Relaxed structures from a DFT study of Ge on Al's site in Al7BN8 (Cm)

They can include metastable forms and reference structures, such as a clean host or a free molecule. Learned potentials proposed many of the starting structures, and made any amorphous part.

A periodic cell (Al41B6GeN48, net moment 1 μB), relaxed in HSE06:
96
Lattice="9.7657 0 0.0055 4.8829 -9.1373 0.0027 -0.0177 0 -10.5579" pbc="T T T"
Al 5.007 -6.072 -10.546
N 12.896 -6.091 -10.53
N 8.012 -3.045 -10.535
Al 9.893 -3.043 -10.528
N 3.133 -0.002 -10.53
Al 5.011 -0.005 -10.539
Al 9.733 -0.007 -10.523
Al 12.229 -7.579 -9.657
N 5.523 -7.615 -9.636
Al 7.416 -7.643 -9.634
N 10.355 -7.584 -9.637
Al 2.481 -4.596 -9.643
N 10.365 -4.592 -9.626
N 5.483 -4.541 -9.632
Al 7.367 -4.534 -9.642
N 5.49 -1.551 -9.637
Al 7.374 -1.555 -9.637
Al 2.496 -1.489 -9.631
N 10.383 -1.5 -9.626
Ge 4.848 -7.754 -7.893
Al 4.927 -4.604 -7.861
Al 9.788 -1.49 -7.861
N 7.943 -7.756 -7.787
Al 9.856 -7.619 -7.843
N 12.688 -7.355 -7.775
N 3.015 -4.668 -7.794
N 7.891 -4.471 -7.791
Al 9.812 -4.534 -7.847
N 7.873 -1.729 -7.78
Al 4.977 -1.524 -7.849
N 3.065 -1.39 -7.787
N 5.499 -6.188 -7.035
Al 7.373 -6.129 -6.987
N 10.56 -6.058 -7.002
B 12.177 -6.034 -6.995
N 5.692 -3.087 -7.007
B 7.317 -3.075 -6.999
Al 2.487 -3.021 -6.978
N 10.408 -3.014 -6.995
N 0.93 -0.023 -6.966
B 2.514 -0.01 -6.979
N 5.571 -0.002 -6.998
Al 7.421 -0.005 -7.025
N 12.733 -6.073 -5.392
N 7.854 -3.06 -5.397
N 3.015 -0.002 -5.386
N 12.918 -9.132 -5.275
Al 4.861 -6.111 -5.278
N 7.998 -6.097 -5.256
Al 5.006 -3.053 -5.256
N 3.127 -3.041 -5.25
Al 9.755 -3.041 -5.275
Al 4.905 -0.002 -5.28
Al 9.881 -6.084 -5.249
Al 0.146 -0.006 -5.236
Al 7.39 -7.589 -4.355
N 10.384 -7.634 -4.356
Al 12.264 -7.641 -4.376
N 5.492 -4.611 -4.371
Al 7.376 -4.604 -4.362
Al 2.489 -4.529 -4.359
N 10.371 -4.538 -4.35
Al 2.507 -1.553 -4.355
N 5.508 -1.505 -4.36
Al 7.389 -1.494 -4.38
N 5.504 -7.592 -4.348
N 10.387 -1.55 -4.339
Al 4.959 -7.629 -2.57
Al 9.849 -7.602 -2.575
Al 4.962 -4.56 -2.584
Al 9.843 -4.576 -2.571
Al 4.966 -1.534 -2.581
Al 9.847 -1.506 -2.561
N 12.806 -7.744 -2.524
N 7.927 -7.483 -2.508
N 7.922 -4.704 -2.514
N 3.043 -4.433 -2.514
N 3.044 -1.652 -2.509
N 7.926 -1.389 -2.525
N 5.547 -9.131 -1.688
N 5.719 -6.093 -1.736
B 7.349 -6.091 -1.717
N 10.436 -6.089 -1.712
Al 12.276 -6.089 -1.704
B 2.464 -3.043 -1.714
N 5.552 -3.049 -1.719
Al 7.393 -3.043 -1.704
N 10.601 -3.043 -1.727
Al 2.507 0 -1.692
N 5.716 0 -1.741
B 7.342 -0.001 -1.731
N 12.739 -9.133 -0.137
N 7.871 -6.087 -0.125
N 2.988 -3.044 -0.123
Al 9.768 -6.082 0.001
Al 4.886 -3.044 -0.002

A periodic cell (Al41B6GeN48, charge -3), relaxed in HSE06:
96
Lattice="9.7657 0 0.0055 4.8829 -9.1373 0.0027 -0.0177 0 -10.5579" pbc="T T T"
Al 9.862 -9.118 -10.536
Al 4.979 -6.095 -10.534
N 12.866 -6.053 -10.536
Al 9.886 -3.025 -10.543
N 3.105 -0.007 -10.513
Al 9.726 0 -10.528
N 10.319 -7.559 -9.652
N 5.469 -4.546 -9.654
Al 7.356 -4.532 -9.71
Al 7.377 -1.551 -9.706
N 5.494 -1.537 -9.673
Al 7.398 -7.653 -9.589
N 5.514 -7.625 -9.628
Al 12.191 -7.519 -9.637
Al 2.467 -4.566 -9.639
N 10.353 -4.572 -9.626
Al 2.498 -1.493 -9.608
N 10.383 -1.494 -9.617
Ge 4.767 -7.907 -7.887
Al 4.907 -4.641 -7.874
N 7.863 -4.505 -7.87
N 7.837 -1.759 -7.862
Al 5.017 -1.527 -7.868
N 7.985 -7.757 -7.76
Al 9.897 -7.599 -7.834
N 12.548 -7.241 -7.8
N 2.989 -4.627 -7.796
Al 9.768 -4.491 -7.847
N 3.117 -1.401 -7.786
Al 9.761 -1.426 -7.841
Al 12.379 -9.117 -7.07
N 5.47 -6.235 -7.056
N 5.656 -3.108 -7.052
B 7.305 -3.078 -7.083
Al 7.352 -6.132 -6.984
N 10.501 -6 -6.987
B 12.112 -5.994 -7.041
Al 2.468 -2.991 -6.963
N 10.385 -2.984 -6.982
N 5.611 -0.003 -7.008
N 1.068 -0.07 -6.92
B 2.58 -0.023 -6.935
N 7.819 -3.069 -5.606
N 12.739 -6.064 -5.374
N 7.977 -9.13 -5.346
Al 4.872 -6.112 -5.292
Al 5.036 -3.055 -5.27
Al 0.169 -0.009 -5.255
Al 4.975 -0.007 -5.275
N 8.046 -0.027 -5.27
N 7.981 -6.059 -5.238
Al 9.86 -6.064 -5.237
N 3.143 -3.031 -5.246
Al 9.698 -3.026 -5.229
N 10.394 -7.618 -4.355
Al 12.278 -7.648 -4.379
N 5.505 -4.61 -4.38
Al 2.497 -4.523 -4.354
N 10.389 -4.54 -4.354
N 5.546 -1.516 -4.36
N 5.507 -7.594 -4.345
Al 7.398 -7.572 -4.346
Al 7.427 -4.483 -4.301
Al 7.462 -1.613 -4.31
Al 2.532 -1.54 -4.341
N 10.424 -1.526 -4.338
Al 4.936 -7.654 -2.569
Al 9.827 -7.563 -2.574
Al 5.003 -4.568 -2.588
Al 9.73 -4.485 -2.602
Al 9.739 -1.571 -2.593
Al 5.016 -1.518 -2.58
N 12.789 -7.654 -2.517
N 7.913 -7.556 -2.5
N 3.071 -4.403 -2.512
N 3.081 -1.656 -2.498
N 7.846 -4.918 -2.425
N 7.856 -1.15 -2.421
Al 7.476 -3.034 -1.915
N 10.56 -9.076 -1.722
B 12.208 -9.041 -1.704
B 7.324 -6.163 -1.696
N 5.675 -6.14 -1.716
N 10.404 -6.028 -1.729
Al 12.246 -6.024 -1.714
B 2.485 -3.029 -1.717
N 5.591 -3.046 -1.739
N 10.652 -3.032 -1.708
N 0.637 -0.034 -1.704
Al 2.48 -0.041 -1.687
N 12.728 -9.059 -0.084
N 7.85 -6.13 -0.094
N 3.012 -3.031 -0.11
N 8.028 -3.041 -0.072
Al 9.739 -6.057 -0.014
Al 4.911 -3.04 -0.03

A periodic cell (Al41B6GeN48, charge +1), relaxed in DD-RSH-CAM:
96
Lattice="9.7657 0 0.0055 4.8829 -9.1373 0.0027 -0.0177 0 -10.5579" pbc="T T T"
Al 5.001 -6.073 -10.545
N 12.895 -6.098 -10.526
N 8.01 -3.048 -10.531
Al 9.889 -3.048 -10.534
N 3.124 -0.001 -10.535
Al 5.005 -0.006 -10.537
Al 12.237 -7.592 -9.674
N 5.491 -7.639 -9.615
Al 7.404 -7.647 -9.647
N 10.367 -7.591 -9.627
Al 2.483 -4.604 -9.648
N 10.37 -4.594 -9.628
N 5.488 -4.545 -9.631
Al 7.372 -4.535 -9.644
N 5.481 -1.551 -9.633
Al 7.36 -1.565 -9.647
Al 2.487 -1.49 -9.646
N 10.369 -1.494 -9.628
Ge 4.941 -7.606 -7.856
Al 4.947 -4.562 -7.864
Al 9.839 -4.555 -7.852
Al 9.818 -1.56 -7.864
Al 4.952 -1.511 -7.855
N 7.917 -7.745 -7.793
Al 9.841 -7.625 -7.85
N 12.823 -7.516 -7.806
N 3.034 -4.701 -7.789
N 7.914 -4.447 -7.791
N 7.91 -1.663 -7.797
N 3.027 -1.38 -7.79
N 5.681 -9.119 -7.022
B 7.374 -9.13 -6.997
N 10.425 -9.135 -6.992
N 5.539 -6.109 -7.002
Al 7.406 -6.091 -6.977
N 10.605 -6.091 -7.008
B 12.216 -6.044 -6.962
N 5.704 -3.053 -7.008
B 7.334 -3.053 -6.986
Al 2.496 -3.037 -6.973
N 10.424 -3.042 -6.986
Al 7.37 -0.036 -6.967
N 7.854 -9.136 -5.415
N 12.746 -6.089 -5.403
N 7.858 -3.047 -5.399
Al 4.871 -6.089 -5.254
N 8.015 -6.091 -5.254
N 3.134 -3.045 -5.254
Al 5.01 -3.043 -5.25
Al 9.757 -3.048 -5.271
Al 4.877 0 -5.277
N 8.015 0 -5.254
Al 9.896 -6.091 -5.247
Al 0.117 -0.002 -5.233
Al 12.249 -7.651 -4.36
N 5.494 -7.588 -4.359
Al 7.379 -7.579 -4.363
N 10.372 -7.639 -4.354
N 5.497 -4.596 -4.361
Al 7.38 -4.602 -4.359
Al 2.49 -4.527 -4.359
N 10.376 -4.543 -4.352
Al 2.495 -1.558 -4.366
N 5.491 -1.496 -4.356
Al 7.371 -1.491 -4.36
N 10.378 -1.546 -4.356
Al 4.958 -7.627 -2.576
Al 9.846 -7.602 -2.571
Al 4.963 -4.556 -2.576
Al 9.845 -4.583 -2.57
Al 4.961 -1.537 -2.575
Al 9.847 -1.51 -2.571
N 12.806 -7.744 -2.518
N 7.924 -7.487 -2.518
N 7.923 -4.702 -2.514
N 3.044 -4.442 -2.518
N 3.04 -1.651 -2.519
N 7.926 -1.394 -2.518
N 5.551 -9.131 -1.707
N 5.715 -6.096 -1.73
B 7.347 -6.094 -1.723
N 10.433 -6.092 -1.707
Al 12.27 -6.092 -1.699
B 2.458 -3.046 -1.721
N 5.55 -3.047 -1.713
Al 7.388 -3.047 -1.698
N 10.598 -3.044 -1.731
Al 2.508 -0.001 -1.704
N 5.716 -0.001 -1.734
B 7.34 -0.005 -1.73
N 7.867 -6.096 -0.118
N 2.984 -3.048 -0.119
N 7.868 -0.006 -0.121
Al 9.769 -6.088 0.004
Al 4.883 -3.045 -0.002
Al 9.757 -0.022 -0.006

A periodic cell (Al41B6GeN48, charge -1), relaxed in DD-RSH-CAM:
96
Lattice="9.7657 0 0.0055 4.8829 -9.1373 0.0027 -0.0177 0 -10.5579" pbc="T T T"
Al 4.854 -3.045 -10.551
Al 4.868 -9.134 -10.515
N 7.987 -9.132 -10.504
N 8 -3.04 -10.532
Al 9.88 -3.045 -10.495
Al 4.985 -0.004 -10.539
N 5.476 -7.586 -9.662
Al 7.38 -7.563 -9.685
N 10.379 -7.592 -9.714
Al 12.208 -7.551 -9.712
Al 2.454 -4.602 -9.642
N 10.334 -4.613 -9.626
N 5.473 -4.54 -9.638
Al 7.356 -4.537 -9.643
Al 7.365 -1.552 -9.636
Al 2.489 -1.477 -9.578
N 5.481 -1.55 -9.639
N 10.377 -1.496 -9.591
N 8.082 -7.296 -8.067
Ge 4.752 -7.739 -7.881
Al 9.86 -7.554 -7.914
N 12.598 -7.307 -7.864
Al 4.924 -4.601 -7.863
Al 9.751 -4.582 -7.852
N 3.013 -4.691 -7.807
N 7.846 -4.366 -7.782
N 7.872 -1.661 -7.786
Al 5.013 -1.52 -7.836
Al 9.797 -1.52 -7.808
N 3.126 -1.512 -7.725
B 12.135 -6.042 -7.071
N 10.44 -9.101 -7.017
Al 12.312 -9.075 -7.024
N 5.479 -6.172 -7.039
Al 7.357 -6.057 -7.032
N 10.563 -6.046 -6.994
Al 2.449 -3.118 -6.954
N 5.688 -3.073 -6.999
B 7.314 -3.054 -7.01
N 10.378 -3.111 -6.998
N 1.085 -0.495 -6.698
B 2.457 -0.587 -6.645
N 12.742 -6.108 -5.371
N 7.859 -3.063 -5.391
Al 4.862 -6.144 -5.288
N 7.985 -6.122 -5.278
Al 9.872 -6.108 -5.263
Al 4.993 -3.07 -5.255
Al 9.756 -3.072 -5.269
N 3.089 -0.122 -5.299
Al 4.95 -0.028 -5.282
N 8.011 -0.013 -5.261
N 3.108 -3.087 -5.228
Al 0.125 -0.073 -5.207
N 10.381 -7.651 -4.355
Al 12.26 -7.655 -4.366
N 5.506 -7.637 -4.36
Al 7.389 -7.636 -4.393
Al 2.477 -4.578 -4.353
N 5.483 -4.629 -4.379
Al 7.366 -4.623 -4.384
Al 7.39 -1.516 -4.369
N 10.363 -4.573 -4.342
Al 2.47 -1.631 -4.284
N 10.35 -1.612 -4.253
N 5.519 -1.537 -4.349
Al 4.963 -7.644 -2.578
Al 9.834 -7.614 -2.581
Al 4.948 -4.565 -2.597
Al 9.832 -4.582 -2.572
Al 4.964 -1.55 -2.577
N 12.804 -7.755 -2.514
N 7.918 -7.512 -2.538
N 7.911 -4.688 -2.546
N 3.032 -4.442 -2.511
N 3.041 -1.68 -2.469
Al 9.822 -1.53 -2.509
N 7.909 -1.395 -2.5
N 5.698 -6.091 -1.764
B 7.335 -6.067 -1.738
N 10.421 -6.097 -1.727
Al 12.258 -6.093 -1.714
N 5.538 -3.064 -1.711
Al 7.377 -3.054 -1.698
N 10.588 -3.063 -1.687
B 2.453 -3.047 -1.68
N 0.659 -0.006 -1.684
Al 2.499 -0.009 -1.68
N 5.704 -0.014 -1.74
B 7.337 -0.013 -1.717
N 7.842 -6.05 -0.223
N 2.974 -3.041 -0.091
N 7.873 0 -0.118
Al 5.005 -6.061 -0.009
Al 9.732 -6.096 -0.016
N 12.899 -6.064 -0.001

A periodic cell (Al41B6GeN48, charge -2, net moment 1 μB), relaxed in DD-RSH-CAM:
96
Lattice="9.7657 0 0.0055 4.8829 -9.1373 0.0027 -0.0177 0 -10.5579" pbc="T T T"
N 7.993 -9.134 -10.503
Al 14.602 -9.135 -10.497
Al 4.983 -6.076 -10.549
N 12.88 -6.101 -10.542
Al 4.862 -3.043 -10.548
N 7.994 -3.018 -10.521
Al 9.873 -3.047 -10.494
Al 5 -0.007 -10.544
Al 7.379 -7.571 -9.665
N 10.397 -7.601 -9.711
Al 12.244 -7.636 -9.658
N 5.476 -7.598 -9.636
Al 2.457 -4.623 -9.635
N 10.335 -4.616 -9.625
N 5.472 -4.542 -9.638
Al 7.357 -4.525 -9.64
N 5.49 -1.55 -9.642
Al 2.491 -1.481 -9.578
Al 7.393 -1.48 -9.604
N 10.378 -1.505 -9.593
N 8.098 -7.31 -8.053
Ge 4.697 -7.734 -7.852
Al 9.886 -7.549 -7.911
Al 4.924 -4.59 -7.858
N 12.587 -7.206 -7.818
N 3.014 -4.647 -7.803
Al 9.748 -4.578 -7.849
N 7.849 -4.393 -7.782
Al 5.031 -1.516 -7.839
Al 9.775 -1.526 -7.813
N 7.866 -1.765 -7.734
N 3.137 -1.501 -7.729
Al 12.344 -9.083 -7.122
N 10.453 -9.099 -7.024
N 5.485 -6.139 -7.029
Al 7.355 -6.067 -7.03
N 10.557 -6.023 -6.979
B 12.139 -5.989 -7.046
N 5.683 -3.076 -6.993
B 7.324 -3.074 -7.01
N 10.378 -3.11 -6.992
Al 2.447 -3.093 -6.95
B 2.46 -0.58 -6.66
N 1.088 -0.502 -6.717
N 12.742 -6.08 -5.357
N 7.859 -3.087 -5.371
Al 4.862 -6.137 -5.29
N 7.981 -6.124 -5.268
Al 9.864 -6.099 -5.258
Al 4.99 -3.074 -5.256
Al 9.753 -3.069 -5.265
N 3.09 -0.118 -5.305
Al 4.958 -0.025 -5.296
N 7.997 -0.015 -5.299
N 3.103 -3.08 -5.219
Al 0.109 -0.058 -5.242
Al 12.26 -7.653 -4.4
N 5.507 -7.637 -4.365
Al 7.387 -7.64 -4.392
N 10.378 -7.646 -4.365
N 5.479 -4.626 -4.362
Al 7.361 -4.628 -4.37
N 5.514 -1.538 -4.359
Al 7.388 -1.518 -4.398
Al 2.477 -4.57 -4.337
N 10.361 -4.568 -4.329
Al 2.466 -1.62 -4.288
N 10.349 -1.597 -4.265
N 12.803 -7.747 -2.557
Al 4.959 -7.649 -2.583
Al 9.834 -7.617 -2.59
Al 4.945 -4.569 -2.584
Al 9.829 -4.585 -2.561
Al 4.961 -1.552 -2.587
N 7.918 -7.515 -2.536
N 7.908 -4.694 -2.529
N 3.028 -4.443 -2.493
N 3.037 -1.68 -2.471
Al 9.818 -1.526 -2.519
N 7.907 -1.413 -2.545
N 5.696 -6.097 -1.753
N 5.689 -0.017 -1.765
B 7.343 -0.02 -1.76
B 7.336 -6.069 -1.727
N 10.421 -6.104 -1.725
Al 12.261 -6.115 -1.702
B 2.454 -3.053 -1.675
N 5.539 -3.062 -1.712
N 10.585 -3.062 -1.687
Al 7.379 -3.042 -1.692
N 0.657 -0.006 -1.68
Al 2.496 -0.01 -1.674
N 7.859 -0.011 -0.262
N 7.846 -6.055 -0.212
N 2.978 -3.049 -0.09
Al 9.744 -6.109 -0.006

A periodic cell (Al41B6GeN48, charge -3), relaxed in DD-RSH-CAM:
96
Lattice="9.7657 0 0.0055 4.8829 -9.1373 0.0027 -0.0177 0 -10.5579" pbc="T T T"
Al 9.862 -9.119 -10.536
Al 4.978 -6.094 -10.534
N 12.865 -6.053 -10.536
Al 9.885 -3.026 -10.542
N 3.105 -0.007 -10.514
Al 9.726 -0.001 -10.527
N 10.321 -7.56 -9.653
N 5.47 -4.547 -9.653
Al 7.357 -4.533 -9.707
Al 7.375 -1.552 -9.703
N 5.494 -1.537 -9.672
Al 7.397 -7.653 -9.593
N 5.513 -7.624 -9.629
Al 12.191 -7.521 -9.639
Al 2.467 -4.567 -9.641
N 10.354 -4.572 -9.627
Al 2.498 -1.492 -9.61
N 10.384 -1.495 -9.619
Ge 4.773 -7.899 -7.885
Al 4.909 -4.637 -7.874
N 7.867 -4.506 -7.869
N 7.836 -1.758 -7.861
Al 5.016 -1.526 -7.868
N 7.984 -7.754 -7.764
Al 9.896 -7.6 -7.836
N 12.554 -7.245 -7.803
N 2.99 -4.626 -7.799
Al 9.771 -4.491 -7.848
N 3.116 -1.403 -7.788
Al 9.761 -1.425 -7.844
Al 12.379 -9.118 -7.067
N 5.473 -6.229 -7.053
B 7.306 -3.077 -7.079
Al 7.354 -6.131 -6.983
N 10.502 -6.002 -6.988
B 12.114 -5.997 -7.045
N 5.655 -3.105 -7.049
Al 2.467 -2.992 -6.964
N 10.385 -2.984 -6.983
N 5.61 -0.002 -7.008
N 1.065 -0.065 -6.921
B 2.576 -0.022 -6.935
N 7.82 -3.069 -5.602
N 12.742 -6.065 -5.372
N 7.977 -9.13 -5.346
Al 4.872 -6.111 -5.29
Al 5.033 -3.055 -5.269
Al 0.169 -0.008 -5.254
Al 4.973 -0.007 -5.275
N 8.045 -0.024 -5.268
N 7.983 -6.061 -5.238
Al 9.862 -6.065 -5.239
N 3.14 -3.032 -5.247
Al 9.699 -3.027 -5.229
N 10.394 -7.618 -4.355
Al 12.277 -7.647 -4.378
N 5.503 -4.608 -4.378
Al 2.495 -4.524 -4.356
N 10.389 -4.542 -4.356
N 5.543 -1.516 -4.361
N 5.508 -7.595 -4.345
Al 7.398 -7.572 -4.346
Al 7.425 -4.486 -4.303
Al 7.458 -1.61 -4.312
Al 2.53 -1.54 -4.343
N 10.424 -1.524 -4.339
Al 4.937 -7.653 -2.568
Al 9.828 -7.565 -2.574
Al 5.001 -4.566 -2.587
Al 9.733 -4.487 -2.604
Al 9.742 -1.569 -2.594
Al 5.014 -1.52 -2.581
N 12.79 -7.654 -2.518
N 7.915 -7.557 -2.501
N 3.07 -4.407 -2.514
N 3.079 -1.653 -2.5
N 7.847 -4.914 -2.427
N 7.857 -1.155 -2.421
Al 7.473 -3.035 -1.908
N 10.559 -9.078 -1.722
B 12.208 -9.046 -1.705
B 7.325 -6.159 -1.696
N 5.674 -6.138 -1.715
N 10.405 -6.031 -1.729
Al 12.246 -6.026 -1.713
B 2.483 -3.03 -1.717
N 5.588 -3.046 -1.738
N 10.649 -3.033 -1.707
N 0.637 -0.032 -1.703
Al 2.479 -0.039 -1.687
N 12.729 -9.061 -0.083
N 7.853 -6.128 -0.092
N 3.014 -3.031 -0.108
N 8.027 -3.042 -0.066
Al 9.741 -6.059 -0.014
Al 4.912 -3.041 -0.028

A periodic cell (Al41B6GeN48, net moment 1 μB), relaxed in DD-RSH-CAM:
96
Lattice="9.7657 0 0.0055 4.8829 -9.1373 0.0027 -0.0177 0 -10.5579" pbc="T T T"
Al 5.006 -6.072 -10.545
N 12.895 -6.092 -10.529
N 8.011 -3.044 -10.534
Al 9.892 -3.044 -10.528
N 3.134 -0.002 -10.53
Al 5.012 -0.005 -10.538
Al 9.733 -0.008 -10.521
Al 12.231 -7.58 -9.656
N 5.522 -7.614 -9.634
Al 7.414 -7.645 -9.637
N 10.358 -7.585 -9.636
Al 2.479 -4.598 -9.646
N 10.364 -4.592 -9.627
N 5.482 -4.543 -9.631
Al 7.366 -4.532 -9.643
N 5.489 -1.551 -9.637
Al 7.372 -1.556 -9.637
Al 2.494 -1.488 -9.634
N 10.383 -1.503 -9.628
Ge 4.853 -7.748 -7.894
Al 4.929 -4.604 -7.86
Al 9.787 -1.489 -7.864
N 7.941 -7.752 -7.789
Al 9.856 -7.62 -7.844
N 12.697 -7.356 -7.773
N 3.017 -4.665 -7.797
N 7.893 -4.475 -7.793
Al 9.814 -4.532 -7.848
N 7.872 -1.73 -7.78
Al 4.977 -1.522 -7.849
N 3.064 -1.392 -7.789
N 5.499 -6.188 -7.036
Al 7.372 -6.128 -6.984
N 10.56 -6.059 -7.002
B 12.179 -6.035 -6.995
N 5.69 -3.086 -7.006
B 7.315 -3.076 -6.998
Al 2.484 -3.021 -6.976
N 10.407 -3.011 -6.997
N 0.926 -0.017 -6.968
B 2.511 -0.009 -6.978
N 5.572 0 -6.999
Al 7.42 -0.007 -7.024
N 12.737 -6.073 -5.388
N 7.857 -3.06 -5.393
N 3.017 -0.002 -5.384
N 12.918 -9.133 -5.276
Al 4.863 -6.111 -5.279
N 7.999 -6.097 -5.256
Al 5.005 -3.054 -5.255
Al 9.757 -3.04 -5.277
Al 4.907 -0.002 -5.282
Al 9.882 -6.084 -5.249
N 3.127 -3.041 -5.25
Al 0.145 -0.006 -5.235
Al 7.388 -7.587 -4.356
N 10.382 -7.634 -4.357
Al 12.262 -7.644 -4.378
N 5.49 -4.611 -4.37
Al 7.374 -4.606 -4.363
Al 2.487 -4.527 -4.361
N 10.37 -4.538 -4.35
Al 2.505 -1.554 -4.357
N 5.505 -1.506 -4.36
Al 7.386 -1.492 -4.381
N 5.503 -7.593 -4.348
N 10.386 -1.548 -4.34
Al 4.96 -7.631 -2.569
Al 9.85 -7.601 -2.576
Al 4.963 -4.559 -2.584
Al 9.845 -4.577 -2.572
Al 4.967 -1.536 -2.581
Al 9.848 -1.505 -2.561
N 12.807 -7.741 -2.527
N 7.927 -7.486 -2.51
N 7.923 -4.701 -2.516
N 3.044 -4.437 -2.516
N 3.045 -1.649 -2.511
N 7.927 -1.393 -2.528
N 5.547 -9.131 -1.687
N 5.718 -6.093 -1.735
B 7.35 -6.091 -1.716
N 10.436 -6.089 -1.713
Al 12.274 -6.09 -1.701
B 2.464 -3.043 -1.712
N 5.552 -3.049 -1.72
Al 7.391 -3.044 -1.701
N 10.6 -3.043 -1.727
Al 2.505 0 -1.69
N 5.714 0 -1.741
B 7.341 -0.001 -1.731
N 12.74 -9.134 -0.137
N 7.875 -6.087 -0.122
N 2.992 -3.044 -0.121
Al 9.771 -6.083 0
Al 4.89 -3.045 -0.003
